Relaxed structures: amorphous SiO2/HfO2 with an oxide layer of 75% La and 25% Sc

Each slab has the added oxide between SiO2 below and HfO2 above. Learned potentials melted, quenched and relaxed it. DFT then relaxed only its middle, for up to 12 steps.

A slab (Hf24La6O108Sc2Si24), relaxed in r2SCAN:
164
Lattice="10.5 0 0 0 10.5 0 0 0 29" pbc="T T F"
O 4.816 9.271 5.176
O 5.303 1.534 5.302
O 2.946 6.941 5.399
O 7.318 10.379 5.387
O 1.127 8.597 5.49
O 5.71 4.229 5.603
Si 5.718 0.02 5.749
O 1.994 0.681 5.819
O 5.503 6.865 5.884
Si 4.252 7.87 5.891
O 0.053 6.23 5.966
O 3.381 3.003 6.15
O 7.854 5.862 6.101
Si 1.434 7.113 6.085
O 9.991 10.393 6.093
Si 5.011 2.874 6.184
O 0.699 2.908 6.259
Si 1.025 9.971 6.318
Si 8.499 0.38 6.399
O 8.59 2.023 6.376
Si 6.28 5.552 6.39
Si 2.096 2.129 6.575
Si 9.253 5.872 6.934
Si 9.8 2.844 7.106
O 5.594 0.103 7.372
O 3.852 8.416 7.358
O 9.397 4.352 7.472
O 5.571 2.79 7.728
O 1.685 7.072 7.704
O 1.512 9.627 7.848
O 8.112 10.235 7.842
O 6.005 5.307 7.991
O 2.183 1.842 8.18
O 9.069 6.907 8.197
Si 2.499 8.381 8.24
O 10.091 1.973 8.443
Si 6.66 10.375 8.554
Si 5.738 3.947 8.867
O 6.35 8.904 9.221
Si 0.95 1.753 9.274
O 4.361 4.181 9.626
O 6.581 0.931 9.749
Si 9.245 7.134 9.78
O 6.858 3.502 9.947
O 2.737 8.467 9.854
O 0.54 0.41 10.036
O 2.536 5.717 10.151
O 5.083 6.724 10.187
O 9.908 8.558 10.237
O 10.293 5.978 10.256
O 7.743 6.897 10.343
O 1.192 2.892 10.404
Si 6.335 7.782 10.381
Si 4.103 5.474 10.557
Si 6.697 2.122 10.848
Si 1.2 5.867 11.01
Si 10.494 9.835 11.095
Si 2.434 8.465 11.458
O 8.001 1.767 11.74
O 5.421 2.204 11.806
O 1.464 7.207 11.88
O 6.325 8.339 11.868
O 1.463 9.673 11.893
Si 1.14 3.122 12.008
O 4.339 5.074 12.088
O 1.028 4.748 12.178
O 9.601 10.21 12.339
O 3.681 8.517 12.444
O 10.347 2.463 12.732
O 2.417 2.545 12.771
O 8.113 4.041 12.948
Si 8.695 2.564 13.014
Sc 4.331 3.269 13.006
La 6.807 5.913 13.175
O 8.627 7.362 13.329
La 7.643 9.493 13.349
Si 3.707 8.599 14.098
La 1.124 0.624 14.225
La 0.061 6.396 14.156
O 8.548 1.606 14.347
O 5.313 4.212 14.432
O 5.189 8.097 14.536
O 3.391 10.117 14.604
O 2.515 7.652 14.685
O 5.881 0.999 15.149
O 9.751 4.593 15.119
O 6.945 6.125 15.52
O 2.553 1.849 15.619
O 0.112 9.682 15.591
O 7.501 9.077 15.697
O 1.957 5.053 16.008
O 9.473 7.034 16.115
Hf 7.487 1.495 16.151
Hf 4.221 0.785 16.264
Hf 5.662 4.534 16.342
Hf 6.037 7.84 16.395
O 7.45 3.434 16.453
Sc 2.704 6.766 16.472
Hf 8.773 5.194 16.659
O 4.585 6.269 16.807
Hf 9.3 8.882 16.77
O 4.474 2.956 16.903
Hf 2.221 3.369 17.014
O 4.618 9.28 17.092
O 8.593 0.295 17.449
O 6.202 1.214 17.85
O 0.704 2.439 17.765
O 6.91 5.487 17.907
O 10.174 5.336 18.032
O 3.37 0.803 18.161
O 7.158 8.291 18.25
O 2.534 7.545 18.357
O 10.138 8.421 18.543
O 3.151 4.204 18.646
Hf 7.024 10.224 18.942
Hf 3.59 9.365 19.036
La 0.124 0.727 19.108
La 4.569 2.397 19.408
Hf 3.438 6.067 19.527
Hf 6.69 6.566 19.538
Hf 10.398 6.626 19.466
O 4.848 7.669 19.516
O 5.245 5.135 20.045
O 8.591 5.978 20.044
O 1.91 10.048 19.972
O 5.203 10.373 19.95
O 8.554 0.043 20.055
O 1.578 5.668 20.114
O 3.422 1.343 21.662
O 6.918 1.339 21.663
O 10.422 1.338 21.668
O 3.424 6.593 21.669
O 6.92 6.589 21.672
O 10.419 6.589 21.672
O 3.417 4.066 21.864
O 6.918 4.065 21.863
O 10.423 4.062 21.863
O 3.418 9.317 21.867
O 6.921 9.312 21.862
O 10.419 9.313 21.859
Hf 1.668 10.429 22.148
Hf 5.171 10.427 22.15
Hf 8.669 10.428 22.149
Hf 1.669 5.177 22.156
Hf 5.168 5.179 22.157
Hf 8.671 5.179 22.154
Hf 3.419 2.59 23.249
Hf 6.918 2.592 23.247
Hf 10.42 2.592 23.25
Hf 3.419 7.843 23.253
Hf 6.92 7.841 23.254
Hf 10.42 7.845 23.251
O 1.677 1.297 23.622
O 5.171 1.297 23.621
O 8.662 1.3 23.619
O 1.676 6.549 23.626
O 5.17 6.546 23.631
O 8.671 6.549 23.627
O 1.668 3.737 23.682
O 5.165 3.737 23.677
O 8.671 3.739 23.674
O 1.665 8.99 23.676
O 5.171 8.986 23.675
O 8.67 8.99 23.675

A slab (Hf24La6O108Sc2Si24), relaxed in r2SCAN:
164
Lattice="10.5 0 0 0 10.5 0 0 0 29" pbc="T T F"
O 3.835 1.949 5.075
O 5.42 7.312 5.073
O 7.179 9.641 5.235
O 4.566 9.791 5.157
O 4.214 4.76 5.322
O 2.009 0.063 5.508
O 2.869 7.014 5.612
O 0.617 8.298 5.565
Si 5.799 8.831 5.639
O 9.753 10.49 5.566
Si 3.579 0.453 5.718
O 0.619 5.64 5.701
Si 4.319 6.324 5.817
O 7.817 1.751 5.924
Si 3.627 3.347 5.92
Si 8.202 0.136 6.047
O 2.006 3.444 6.098
Si 0.658 9.84 6.063
O 9.778 3.491 6.208
Si 1.352 7.005 6.161
Si 0.667 4.243 6.531
Si 8.435 2.931 6.908
O 5.976 8.555 7.232
O 3.978 0.544 7.296
O 4.425 3.103 7.316
O 7.401 4.099 7.431
O 4.625 6.351 7.419
O 8.092 10.269 7.641
O 0.725 9.852 7.672
O 1.272 7.04 7.794
O 0.771 4.534 8.129
Si 4.677 1.736 8.154
Si 5.634 7.336 8.245
O 8.822 2.155 8.275
O 6.238 1.427 8.478
Si 7.788 0.97 8.69
O 6.863 6.361 8.695
Si 7.616 4.966 8.814
Si 0.371 5.889 8.887
O 9.172 5.49 8.994
Si 1.055 9.662 9.222
O 4.898 8.023 9.48
O 2.662 9.597 9.497
O 4.332 2.44 9.632
O 6.734 4.045 9.933
O 0.264 8.367 9.852
O 0.384 0.425 9.99
O 8.166 0.622 10.208
Si 3.987 9.07 10.281
O 0.872 5.83 10.399
Si 5.357 3.346 10.561
O 4.99 10.262 10.759
Si 9.598 0.493 10.988
Si 10.121 8.132 11.336
O 4.54 4.52 11.367
O 3.459 8.182 11.515
O 9.145 6.915 11.614
O 5.745 2.253 11.726
O 9.453 9.543 11.735
Si 5.107 0.752 12.072
O 9.866 1.631 12.066
La 10.434 5.296 12.435
O 0.903 7.842 12.408
Si 2.511 7.549 12.603
O 3.65 0.712 12.743
O 2.624 5.896 12.68
Si 4.077 5.061 12.826
O 6.158 0.35 13.255
O 5.097 5.995 13.616
O 3.79 3.783 13.822
O 2.832 8.195 14.029
Hf 10.149 1.493 14.064
O 1.376 2.641 14.099
O 8.604 2.689 14.29
O 9.638 10.076 14.393
O 9.787 6.438 14.473
Sc 3.625 10.301 14.503
La 7.374 9.431 14.645
La 6.395 2.573 14.707
Si 2.761 3.009 14.858
La 0.656 8.413 15.195
O 5.069 9.116 15.237
O 3.669 1.778 15.452
O 1.882 10.306 15.452
La 4.592 7.024 15.658
Sc 8.55 5.742 15.864
O 7.049 0.809 16.058
O 10.248 1.493 16.147
O 2.409 3.998 16.14
O 7.372 7.506 16.126
O 6.949 4.438 16.168
O 9.959 4.304 16.306
O 2.486 7.529 16.626
Si 9.73 2.832 16.821
La 1.906 0.918 17.438
O 8.396 2.624 17.748
O 8.49 9.527 17.866
Hf 7.182 0.695 18.028
Hf 1.669 4.41 17.955
O 8.32 5.945 17.994
O 5.732 6.173 18.014
O 0.756 9.329 18.043
O 5.883 2.479 18.104
O 0.363 2.766 18.088
O 0.452 6.133 18.082
O 5.947 9.486 18.065
Hf 6.955 4.312 18.213
Hf 7.302 7.832 18.174
Hf 1.828 7.61 18.472
O 2.933 3.053 18.738
O 2.922 5.736 18.795
O 3.601 0.552 19.049
O 3.488 8.06 19.521
Hf 9.841 9.585 19.53
O 8.565 0.828 19.605
Hf 4.544 2.369 19.585
Hf 9.656 5.963 19.65
Hf 4.618 6.229 19.663
O 8.662 7.802 19.708
Hf 4.771 9.594 19.674
Hf 9.681 2.513 19.752
O 8.416 4.206 19.784
O 5.551 4.332 19.955
O 0.539 0.824 20.088
O 5.924 0.789 20.127
O 0.547 4.34 20.086
O 5.976 7.786 20.095
O 0.608 7.778 20.167
O 9.934 2.549 21.763
O 4.68 2.565 21.762
O 4.683 6.055 21.762
O 9.938 6.052 21.764
O 4.681 9.553 21.754
O 9.931 9.558 21.757
O 1.958 9.558 21.95
O 1.958 2.559 21.961
O 7.208 2.559 21.956
O 1.961 6.056 21.957
O 7.213 6.053 21.951
O 7.205 9.554 21.961
Hf 0.843 0.807 22.243
Hf 6.096 0.807 22.243
Hf 0.845 4.307 22.249
Hf 6.092 4.307 22.246
Hf 0.846 7.808 22.241
Hf 6.095 7.802 22.243
Hf 3.429 2.558 23.347
Hf 8.679 2.554 23.345
Hf 3.431 6.058 23.347
Hf 8.678 6.053 23.344
Hf 3.429 9.556 23.338
Hf 8.681 9.554 23.342
O 4.722 0.808 23.71
O 9.972 0.802 23.717
O 4.723 4.31 23.721
O 9.972 4.303 23.719
O 4.723 7.807 23.714
O 9.973 7.809 23.711
O 2.282 0.805 23.769
O 7.532 0.808 23.77
O 2.282 4.31 23.778
O 7.531 4.307 23.773
O 2.282 7.811 23.768
O 7.532 7.8 23.77

A slab (Hf24La6O108Sc2Si24), relaxed in r2SCAN:
164
Lattice="10.5 0 0 0 10.5 0 0 0 29" pbc="T T F"
O 3.696 0.195 5.068
O 1.957 2.213 5.106
O 0.95 10.071 5.155
O 6.264 9.827 5.269
O 7.103 7.134 5.442
Si 2.177 0.62 5.528
O 6.562 4.452 5.536
O 9.173 5.46 5.532
O 8.821 9.131 5.451
O 1.336 4.87 5.622
O 0.394 7.495 5.783
Si 5.102 0.3 5.925
O 3.919 3.954 5.881
Si 7.304 8.705 5.896
Si 10.387 9.056 5.939
O 5.554 1.892 6.044
Si 2.313 3.588 5.972
Si 7.601 5.665 5.979
Si 0.138 5.901 6.133
Si 5.445 3.518 6.339
O 2.238 0.575 7.137
O 4.855 10.169 7.409
O 2.057 3.175 7.52
O 6.982 8.707 7.51
O 10.259 9.547 7.482
O 7.612 5.646 7.601
O 0.058 5.784 7.747
O 5.776 3.847 7.929
Si 1.889 1.726 8.204
O 4.657 7.613 8.314
Si 5.565 8.991 8.275
O 0.335 1.472 8.601
Si 6.919 4.729 8.733
Si 10.296 10.442 8.81
O 2.366 6.231 9.149
Si 0.808 5.649 9.18
O 8.784 0.187 9.367
O 2.938 1.523 9.385
O 8.204 3.911 9.421
Si 3.482 7.414 9.496
O 0.421 4.108 9.641
O 5.827 9.595 9.701
O 2.769 8.843 9.803
O 6.275 5.533 9.995
O 0.425 9.583 9.991
O 0.046 6.562 10.313
Si 9.517 3.603 10.356
Si 8.61 0.698 10.907
O 4.238 7.205 10.913
Si 1.708 9.406 10.918
Si 3.134 1.459 10.99
O 9.423 2.127 10.987
O 7.018 1.024 11.092
Si 5.867 10.414 11.066
O 4.533 0.703 11.404
O 2.064 0.351 11.537
O 8.127 6.627 11.494
O 3.172 2.875 11.634
Si 6.759 5.678 11.565
Si 9.679 6.158 11.608
O 9.566 4.543 11.734
O 8.96 10.147 12.05
O 1.484 8.399 12.148
O 6.059 9.127 12.081
Si 4.929 7.87 12.233
O 6.804 4.253 12.268
O 5.899 6.617 12.604
O 10.181 6.825 12.997
La 4.717 3.308 13.29
O 4 8.411 13.358
La 8.162 8.63 13.529
Si 0.801 7.933 13.553
O 2.477 3.781 14.042
La 8.278 3.636 14.164
O 10.439 2.592 14.251
O 10.437 9.088 14.273
O 6.267 2.014 14.37
O 1.816 7.379 14.645
Si 1.492 2.726 14.747
O 1.989 1.159 14.906
O 7.777 5.708 14.945
La 3.171 9.583 15.104
O 4.922 4.646 15.236
O 8.009 10.114 15.184
La 10.044 0.62 15.694
La 2.86 5.523 15.747
Sc 6.646 0.895 15.928
Sc 6.238 5.829 16.119
O 8.303 2.328 16.203
O 4.712 7.282 16.241
O 5.067 10.063 16.165
O 1.414 3.378 16.253
Hf 5.112 8.627 17.677
O 2.977 9.379 17.734
O 6.495 4.408 17.754
O 2.485 6.771 17.788
O 6.835 7.119 17.835
O 10.134 9.575 17.789
O 6.942 9.673 17.846
O 10.234 1.728 17.932
O 6.417 1.796 17.927
O 3.252 4.335 17.933
O 3.17 1.817 18.047
O 10.056 4.232 17.982
O 10.066 7.062 18.047
Hf 8.39 3.088 18.125
Hf 1.393 3.131 18.247
Hf 4.843 3.127 18.419
Hf 1.292 8.28 18.354
Hf 8.458 8.38 18.393
Hf 3.137 0.386 19.435
O 4.91 9.87 19.422
Hf 6.65 0.459 19.483
Hf 10.18 0.468 19.502
Hf 10.06 5.627 19.481
Hf 3.117 5.781 19.451
Hf 6.563 5.779 19.453
O 8.246 4.603 19.627
O 1.377 4.606 19.674
O 4.811 7.115 19.678
O 1.378 9.812 19.722
O 8.36 1.866 19.807
O 4.908 4.56 19.82
O 8.455 9.817 19.819
O 1.347 1.84 19.938
O 4.893 1.838 19.991
O 1.372 7.134 20.004
O 8.316 7.116 19.97
O 3.103 0.717 21.597
O 6.608 0.717 21.597
O 10.107 0.717 21.598
O 3.111 5.968 21.597
O 6.613 5.967 21.594
O 10.108 5.966 21.596
O 3.112 3.244 21.797
O 6.614 3.246 21.794
O 10.111 3.245 21.796
O 3.111 8.496 21.792
O 6.61 8.495 21.789
O 10.111 8.494 21.792
Hf 1.36 2.133 22.083
Hf 4.863 2.135 22.082
Hf 8.361 2.132 22.083
Hf 1.361 7.384 22.079
Hf 4.86 7.383 22.077
Hf 8.361 7.383 22.076
Hf 3.112 4.719 23.184
Hf 6.614 4.722 23.182
Hf 10.111 4.719 23.183
Hf 3.11 9.97 23.182
Hf 6.609 9.967 23.181
Hf 10.109 9.969 23.182
O 1.358 0.764 23.556
O 4.858 0.765 23.554
O 8.359 0.765 23.558
O 1.36 3.572 23.611
O 4.864 3.575 23.608
O 8.362 3.576 23.608
O 1.362 6.014 23.552
O 4.863 6.015 23.551
O 8.361 6.018 23.555
O 1.36 8.824 23.604
O 4.861 8.823 23.605
O 8.358 8.824 23.601

A slab (Hf24La6O108Sc2Si24), relaxed in r2SCAN:
164
Lattice="10.5 0 0 0 10.5 0 0 0 29" pbc="T T F"
O 6.327 1.685 5.146
O 8.274 3.358 5.065
O 5.627 4.313 5.38
O 10.084 5.055 5.474
O 4.597 10.316 5.506
O 1.891 0.118 5.605
Si 6.782 3.162 5.637
O 0.167 2.249 5.779
Si 9.652 3.538 5.921
O 1.067 7.062 5.927
O 9.02 7.674 5.946
O 9.786 10.264 5.906
O 7.184 9.766 6.008
Si 5.993 0.391 6.074
O 3.271 8.268 6.146
O 3.303 5.57 6.221
Si 3.222 9.884 6.226
Si 0.534 0.724 6.309
Si 10.114 6.482 6.284
Si 8.67 9.215 6.437
Si 4.653 4.762 6.646
Si 2.508 6.942 6.638
O 6.888 3.154 7.265
O 4.352 3.371 7.482
O 9.363 3.619 7.504
O 5.704 0.952 7.598
O 5.41 5.811 7.612
O 3.261 10.345 7.778
O 0.81 0.624 7.938
O 9.987 6.098 7.876
Si 5.638 2.513 8.071
O 8.748 9.251 8.058
O 2.224 7.022 8.231
Si 9.175 4.836 8.543
O 6.569 7.898 8.556
Si 2.168 0.381 8.828
O 7.698 5.417 8.807
Si 6.348 6.304 8.812
Si 7.574 9.029 9.213
O 2.525 1.734 9.651
O 5.73 2.562 9.672
Si 1.82 6.685 9.725
O 1.574 5.069 9.802
O 9.659 4.107 9.935
O 7.111 10.371 9.913
O 0.528 7.467 10.139
O 2.079 9.76 10.074
O 5.764 6.353 10.306
O 8.287 8.142 10.46
O 4.2 4.451 10.592
O 3.154 6.92 10.652
O 9.898 0.376 10.849
Si 0.518 4.413 10.799
Si 5.05 3.155 11.037
Sc 10.257 9.012 11.041
Si 4.396 5.984 11.057
La 8.198 1.561 11.288
Si 2.341 2.003 11.252
O 1.191 3.106 11.484
Si 2.448 9.72 11.711
O 3.846 2.336 11.8
O 0.046 5.41 11.967
Si 7.862 7.692 11.989
O 4.026 9.464 12
O 6.197 3.082 12.127
O 7.924 6.079 12.12
O 2.042 0.728 12.177
O 6.477 8.366 12.484
O 1.353 8.795 12.456
O 4.646 6.022 12.638
Si 9.147 5.249 12.833
O 9.147 8.341 12.776
O 8.903 3.676 13.003
Si 5.167 9.13 13.137
O 8.372 1.181 13.735
O 2.284 6.512 13.75
O 5.723 10.403 13.935
Si 3.876 6.604 13.952
Hf 0.371 7.563 14.042
La 5.239 2.255 14.214
O 9.557 5.999 14.179
O 4.447 8.113 14.183
Hf 8.626 2.79 14.889
O 6.882 3.797 15.084
O 4.292 5.67 15.207
La 8.077 9.882 15.196
O 10.159 8.965 15.258
O 3.526 2.869 15.464
La 1.874 4.702 15.582
O 0.816 6.694 15.758
O 10.405 2.976 15.87
Sc 6.035 5.259 16.205
O 7.809 1.509 16.284
O 7.243 6.851 16.322
La 0.196 7.849 17.502
O 5.559 1.044 17.8
La 3.581 2.262 17.79
O 1.691 3.813 17.803
O 5.721 3.766 17.77
O 2.222 6.273 17.821
O 8.443 9.014 17.752
Hf 0.013 2.61 17.906
O 8.719 3.786 17.885
O 5.199 6.276 17.914
O 2.205 8.973 17.913
O 5.267 8.84 17.959
Hf 6.889 7.644 18.089
Hf 7.191 2.211 18.212
O 1.358 1.143 18.255
Hf 3.637 7.545 18.435
O 9.152 1.258 18.559
O 10.463 6.086 19.246
Hf 1.861 5.058 19.431
O 7.291 6.118 19.355
Hf 5.347 4.894 19.488
Hf 8.879 4.889 19.548
Hf 8.681 10.084 19.513
Hf 1.966 10.184 19.481
Hf 5.343 10.281 19.454
O 3.638 0.816 19.639
O 7.05 0.863 19.78
O 3.644 3.684 19.805
O 0.069 9.246 19.832
O 0.096 3.552 19.891
O 3.617 6.177 19.925
O 7.067 3.586 19.978
O 3.622 8.84 20.021
O 7.047 8.813 19.956
O 1.843 4.767 21.613
O 5.345 4.771 21.614
O 8.836 4.772 21.615
O 1.843 10.016 21.608
O 5.344 10.02 21.61
O 8.835 10.02 21.61
O 1.847 2.241 21.804
O 5.348 2.243 21.81
O 8.846 2.244 21.808
O 1.846 7.49 21.806
O 5.346 7.492 21.81
O 8.845 7.493 21.808
Hf 0.096 3.356 22.096
Hf 3.596 3.356 22.095
Hf 7.096 3.361 22.099
Hf 0.096 8.604 22.092
Hf 3.598 8.605 22.093
Hf 7.095 8.61 22.096
Hf 1.846 0.769 23.191
Hf 5.347 0.77 23.195
Hf 8.845 0.771 23.194
Hf 1.846 6.019 23.196
Hf 5.347 6.02 23.2
Hf 8.844 6.022 23.199
O 0.098 1.916 23.62
O 3.595 1.915 23.621
O 7.097 1.918 23.622
O 0.095 4.726 23.567
O 3.596 4.725 23.569
O 7.094 4.727 23.577
O 0.097 7.167 23.621
O 3.595 7.167 23.623
O 7.097 7.169 23.624
O 0.093 9.975 23.561
O 3.595 9.975 23.564
O 7.094 9.976 23.571

A slab (Hf24La6O108Sc2Si24), relaxed in r2SCAN:
164
Lattice="10.5 0 0 0 10.5 0 0 0 30" pbc="T T F"
O 10.432 10.447 5.353
O 2.629 0.649 5.454
O 0.204 5.222 5.451
O 7.85 9.579 5.476
O 0.784 2.546 5.631
O 2.8 4.302 5.571
O 8.093 5.905 5.642
O 5.471 4.987 5.683
O 6.049 7.687 5.835
O 9.876 7.841 5.805
Si 1.084 0.961 5.935
O 5.212 10.276 5.85
Si 1.238 4.073 6.032
Si 9.383 9.387 6.046
Si 6.55 6.152 6.149
O 4.524 2.376 6.166
Si 9.622 6.257 6.152
Si 6.425 9.243 6.234
Si 4.026 0.804 6.322
Si 4.257 4.004 6.266
O 1.032 0.646 7.522
O 1.184 4.244 7.644
O 6.723 6.075 7.744
O 9.28 9.691 7.651
O 4.113 4.438 7.823
O 9.85 6.064 7.77
O 6.734 9.429 7.836
O 3.598 0.367 7.856
Si 2.177 0.593 8.645
Si 8.024 10.09 8.6
O 7.815 1.216 8.69
Si 0.467 5.274 8.664
O 5.628 2.714 8.97
Si 6.219 6.493 9.237
Si 4.713 4.011 9.267
O 1.506 6.334 9.306
O 4.936 7.531 9.346
O 2.275 1.887 9.569
O 1.413 9.943 9.559
Si 6.894 2.04 9.729
O 10.245 4.511 9.873
O 5.677 5.122 9.884
O 8.923 9.764 9.963
O 7.38 7.064 10.227
Si 0.024 9.649 10.416
O 7.813 3.115 10.483
O 3.672 3.755 10.495
Si 1.409 7.003 10.792
Si 4.394 7.943 10.849
O 6.214 1.064 10.868
O 0.243 8.109 10.87
Si 2.582 2.611 10.974
O 2.867 7.565 11.136
O 4.593 9.541 11.099
Si 0.185 4.469 11.431
O 1.245 3.266 11.591
O 0.158 0.138 11.692
O 0.961 5.835 11.837
Si 7.002 7.499 11.786
Si 5.881 10.24 11.815
O 5.381 7.184 11.899
O 7.072 9.158 11.879
O 3.268 1.77 12.138
Si 8.143 3.193 12.092
O 9.378 4.233 12.334
O 8.704 1.723 12.494
Sc 5.168 2.357 12.671
O 6.781 3.51 12.848
Si 9.918 0.773 12.979
O 7.843 6.926 12.979
O 5.615 0.453 13.232
O 0.464 1.541 13.954
O 9.322 10.194 14.028
O 4.518 2.596 14.442
La 2.608 1.318 14.773
La 8.28 8.202 14.841
O 3.191 8.288 14.908
O 10.286 7.116 15.379
O 5.9 8.675 15.351
La 6.066 0.864 15.85
La 4.754 4.471 15.816
Hf 9.927 0.799 15.902
Sc 1.425 8.111 15.904
Si 4.396 8.623 15.922
O 9.709 2.774 16.001
O 1.125 10.245 16.04
La 0.526 4.803 16.05
O 6.383 3.098 16.227
O 2.596 3.232 16.226
O 8.209 10.237 16.294
O 2.286 6.287 16.366
O 3.98 10.205 16.365
O 4.318 7.861 17.402
La 8.096 3.204 17.823
O 9.518 5.221 17.942
O 9.601 0.996 17.971
O 4.134 4.759 18.047
O 6.803 1.029 18.096
O 4.192 1.554 18.094
O 6.793 5.315 18.093
O 9.495 8.3 18.122
O 1.794 8.418 18.055
O 1.66 1.393 18.218
O 6.979 8.331 18.218
Hf 2.881 10.293 18.239
O 1.56 4.753 18.291
Hf 2.876 6.507 18.305
Hf 2.877 3.094 18.482
Hf 8.203 10.028 18.483
Hf 8.214 6.684 18.663
O 4.361 9.952 19.509
Hf 5.508 8.29 19.609
Hf 0.23 1.34 19.695
Hf 5.543 1.482 19.694
O 6.708 3.121 19.746
O 9.65 3.075 19.726
Hf 5.539 4.82 19.708
O 4.375 6.656 19.727
Hf 0.337 8.372 19.662
Hf 0.165 4.816 19.75
O 1.647 6.662 20.016
O 9.594 10.06 20.032
O 4.236 3.161 20.057
O 9.612 6.621 20.142
O 1.662 10.083 20.076
O 1.618 3.037 20.17
O 6.873 10.181 20.157
O 6.971 6.666 20.283
O 5.673 8.436 21.644
O 0.488 1.274 21.829
O 0.554 4.874 21.793
O 5.713 5.026 21.773
O 0.512 8.326 21.831
O 5.823 1.403 21.939
O 3.089 4.907 21.941
O 3.011 8.369 21.881
O 3.029 1.251 22.027
Hf 2.189 3.115 22.168
O 8.284 4.608 22.23
Hf 1.982 6.569 22.187
Hf 7.015 10.064 22.174
Hf 1.9 10.065 22.251
Hf 7.225 6.434 22.358
O 8.26 8.46 22.401
O 8.334 0.975 22.826
Hf 7.136 2.913 23.317
Hf 4.499 8.342 23.296
Hf 9.863 4.793 23.415
Hf 4.618 5.043 23.45
Hf 4.551 1.156 23.548
Hf 10.096 1.456 23.547
Hf 9.921 8.135 23.452
O 3.775 3.12 23.619
O 0.859 3.119 23.694
O 5.847 6.872 23.732
O 5.794 9.879 23.744
O 0.668 6.545 23.756
O 3.355 6.66 23.785
O 8.729 6.485 23.875
O 0.267 10.03 23.9
O 3.244 10.002 23.857
O 6.307 4.398 24.236
O 8.946 3.065 24.256
O 6.076 1.846 24.556

A slab (Hf24La6O108Sc2Si24), relaxed in r2SCAN:
164
Lattice="10.5 0 0 0 10.5 0 0 0 29" pbc="T T F"
O 8.019 7.15 5.03
O 6.321 9.27 5.135
O 5.318 6.712 5.282
O 4.869 4.063 5.423
O 8.17 0.663 5.485
Si 6.573 7.713 5.608
O 5.598 1.404 5.657
O 0.346 6.641 5.677
O 3.066 2.214 5.835
Si 6.651 0.181 5.922
O 2.818 5.676 5.928
Si 4.449 5.534 6.022
O 0.367 1.914 6.073
Si 9.285 6.987 6.068
Si 4.62 2.615 6.155
O 8.524 3.012 6.254
Si 9.27 1.555 6.35
O 1.88 10.378 6.4
Si 1.857 1.486 6.632
Si 1.638 6.504 6.679
O 9.398 8.479 6.721
O 8.886 5.684 6.951
O 2.342 7.92 6.999
O 6.735 7.722 7.228
Si 8.494 4.187 7.367
O 6.513 10.289 7.52
O 4.791 5.529 7.618
Si 1.972 9.331 7.634
O 9.37 0.597 7.673
O 4.869 2.918 7.756
Si 9.541 9.507 7.977
O 7.057 4.287 8.067
O 1.124 5.967 8.145
O 2.27 1.735 8.22
Si 6.81 8.898 8.338
O 9.59 3.572 8.395
Si 5.484 4.293 8.412
O 0.569 9.319 8.47
O 3.149 9.835 8.626
O 8.326 9.068 8.946
Si 0.352 4.687 9.049
O 5.915 8.528 9.647
Si 2.029 2.113 9.749
O 1.319 3.557 9.667
O 5.106 4.525 9.969
O 0.102 5.638 10.377
Sc 2.466 9.66 10.392
O 1.216 0.925 10.542
O 3.463 2.193 10.503
O 1.679 7.916 10.554
O 2.705 5.551 10.902
O 7.693 6.888 10.879
Si 6.242 7.691 11.002
Si 4.271 5.307 11.113
Si 1.355 6.466 11.079
O 4.983 6.757 11.374
O 3.85 10.258 11.626
O 9.41 8.987 11.662
Si 3.966 1.345 11.82
O 5.531 1.779 12.04
Si 8.353 7.879 12.036
O 8.285 1.743 12.138
La 10.167 0.503 12.327
O 6.817 8.522 12.331
O 4.343 4.471 12.511
O 1.05 6.665 12.687
Si 6.91 2.062 12.821
O 2.96 1.776 13.021
O 8.967 7.054 13.345
O 6.753 3.649 13.37
Si 5.236 4.13 13.796
Si 0.053 7.32 13.82
O 0.31 8.916 14.09
O 6.805 1.248 14.278
O 0.558 1.198 14.422
O 4.671 2.829 14.693
O 2.166 4.295 14.738
Hf 2.219 2.296 14.764
O 5.339 5.402 14.757
La 3.194 6.537 14.941
O 0.462 6.49 15.123
Si 5.848 1.918 15.418
La 7.733 5.449 15.524
O 4.859 8.385 15.487
Hf 0.589 10.076 15.802
O 9.394 4.052 15.899
La 7.2 9.367 15.939
O 9.17 0.02 15.957
O 2.514 0.606 15.953
O 5.248 0.65 16.22
Sc 0.755 4.788 16.191
O 8.456 7.509 16.22
O 2.075 8.529 16.26
O 6.615 2.801 16.521
Hf 3.775 9.551 16.585
O 1.163 2.824 16.674
O 2.677 5.896 17.098
La 9.124 2.141 17.227
O 3.88 2.904 17.781
O 0.553 0.54 17.858
O 7.542 5.674 17.883
O 0.034 8.524 17.872
O 7.29 0.728 18.013
O 0.123 5.905 17.968
O 3.761 0.44 18.221
Hf 2.149 1.896 18.167
Hf 1.723 7.375 18.17
O 7.129 8.605 18.235
Hf 5.511 1.736 18.262
Hf 8.778 7.343 18.26
O 3.765 8.354 18.288
O 9.102 3.595 19.175
La 3.869 4.838 19.2
O 1.659 3.422 19.338
O 6.008 3.279 19.364
Hf 7.341 4.752 19.634
Hf 0.161 9.912 19.57
Hf 7.479 10.03 19.633
Hf 0.191 4.745 19.66
O 1.793 8.699 19.809
Hf 3.522 9.735 19.776
O 1.916 6.092 19.941
O 9.045 8.707 19.865
O 5.537 0.422 20.015
O 2.055 0.728 20.069
O 9.101 0.744 20.056
O 5.703 5.945 20.116
O 9.011 6.063 20.106
O 0.299 10.076 21.746
O 3.808 10.077 21.747
O 7.303 10.079 21.746
O 0.303 4.825 21.751
O 3.799 4.827 21.754
O 7.308 4.829 21.753
O 0.307 2.104 21.934
O 3.802 2.105 21.94
O 7.304 2.104 21.94
O 0.304 7.351 21.944
O 3.804 7.353 21.942
O 7.302 7.353 21.942
Hf 2.053 0.987 22.225
Hf 5.553 0.988 22.228
Hf 9.055 0.985 22.227
Hf 2.053 6.234 22.236
Hf 5.552 6.237 22.233
Hf 9.053 6.234 22.236
Hf 0.306 3.569 23.332
Hf 3.803 3.57 23.335
Hf 7.306 3.57 23.333
Hf 0.303 8.82 23.331
Hf 3.804 8.821 23.331
Hf 7.303 8.824 23.331
O 2.049 4.86 23.71
O 5.554 4.863 23.704
O 9.058 4.863 23.711
O 2.051 10.111 23.693
O 5.555 10.116 23.703
O 9.053 10.114 23.701
O 2.053 2.417 23.76
O 5.553 2.423 23.756
O 9.057 2.42 23.753
O 2.056 7.671 23.762
O 5.552 7.674 23.76
O 9.052 7.673 23.759
